Relaxed surfaces of YSbTeCa (P4/mmm)

Miller indices refer to the conventional cell with roughly a = 4.4 Å, c = 6.3 Å. A slab's termination, or an adsorbate's site, needn't be the most stable one. Unless it was free, the lattice is the bulk crystal's, which may come from another functional.

A (001) slab (2 Ca, 2 Sb, 2 Te and 2 Y atoms), relaxed in r2SCAN+rVV10 with the first 4 atoms held:
8
Lattice="4.4074 0 0 0 4.4074 0 0 0 24.7395" pbc="T T F"
Te 0 0 10.797
Ca 2.204 2.204 10.797
Y 0 0 13.943
Sb 2.204 2.204 13.943
Sb 2.204 2.204 7.554
Y 0 0 7.759
Ca 2.204 2.204 16.999
Te 0 0 17.153

A (110) slab (5 Ca, 5 Sb, 5 Te and 5 Y atoms), relaxed in r2SCAN+rVV10:
20
Lattice="6.2331 0 0 0 6.293 0 0 0 27.7661" pbc="T T F"
Te 0 3.147 7.45
Sb 3.117 0 7.633
Ca 3.117 3.147 7.645
Y 0 0 7.841
Ca 0 3.147 10.692
Sb 0 0 10.809
Y 3.117 0 10.755
Te 3.117 3.147 10.764
Y 0 0 13.883
Sb 3.117 0 13.883
Te 0 3.147 13.883
Ca 3.117 3.147 13.883
Sb 0 0 16.957
Y 3.117 0 17.011
Te 3.117 3.147 17.002
Ca 0 3.147 17.074
Y 0 0 19.925
Sb 3.117 0 20.133
Ca 3.117 3.147 20.121
Te 0 3.147 20.316
